Relaxed point defects in VAl35N36 (P3m1)

Each is one defect in a periodic cell, named by the atoms that it adds and removes. Nearby atoms may have rearranged, and its site needn't be the most stable one. Unless it was free, the lattice is the bulk crystal's, which may come from another functional.

One N vacancy (Al35N35V, net moment 3 μB), relaxed in r2SCAN:
71
Lattice="4.6705 8.0895 0 4.6705 -8.0895 0 0 16.179 -9.9618" pbc="T T T"
Al 4.645 13.497 -9.951
Al 3.098 10.802 -9.943
Al 6.212 10.807 -9.941
Al 7.758 13.486 -9.941
Al 3.066 16.215 -9.943
Al 6.205 16.185 -9.943
Al 4.664 18.879 -9.946
Al 6.172 21.595 -9.943
N 4.654 13.492 -8.05
N 4.67 8.09 -8.049
N 3.101 10.796 -8.045
N 6.217 10.799 -8.042
N 1.544 13.489 -8.043
N 7.768 13.485 -8.042
N 3.101 16.187 -8.043
N 6.212 16.185 -8.045
N 4.659 18.882 -8.047
Al 4.653 4.501 -7.459
Al 3.12 7.205 -7.483
Al 6.2 7.207 -7.471
Al 1.546 9.893 -7.461
Al 4.662 9.874 -7.483
Al 7.769 9.899 -7.459
Al 3.104 12.59 -7.461
Al 6.21 12.594 -7.46
Al 4.66 15.286 -7.461
N 4.658 4.501 -5.558
N 3.102 7.202 -5.555
N 1.542 9.896 -5.56
N 4.655 9.891 -5.555
N 7.772 9.895 -5.558
N 3.099 12.594 -5.558
N 6.209 12.594 -5.561
N 4.654 15.287 -5.558
N 6.212 7.199 -5.544
Al 4.658 2.704 -4.971
Al 3.097 5.4 -4.98
Al 6.213 5.399 -4.978
Al 1.542 8.098 -4.977
Al 4.654 8.099 -4.967
Al 7.771 8.099 -4.978
Al 3.099 10.795 -4.977
Al 6.213 10.797 -4.98
Al 4.655 13.491 -4.968
N 4.652 -2.686 -3.063
N 3.098 0.011 -3.065
N 6.202 0.011 -3.075
N 1.548 2.711 -3.082
N 4.657 2.704 -3.07
N 7.762 2.713 -3.075
N 3.097 5.393 -3.082
N 6.21 5.401 -3.065
N 4.649 8.102 -3.006
Al 4.653 -0.889 -2.473
Al 3.097 1.816 -2.48
Al 6.213 1.806 -2.479
Al 1.541 4.503 -2.474
Al 4.646 4.5 -2.48
Al 7.767 4.504 -2.473
Al 3.066 7.178 -2.481
Al 6.226 7.191 -2.51
Al 4.658 9.935 -2.481
N 4.664 -6.195 -0.602
N 3.07 -3.56 -0.574
N 6.203 -3.581 -0.575
N 4.618 -0.878 -0.574
N 7.697 -0.942 -0.602
N 3.103 1.826 -0.582
N 6.216 1.804 -0.577
N 4.641 4.489 -0.582
V 4.823 8.001 -0.22
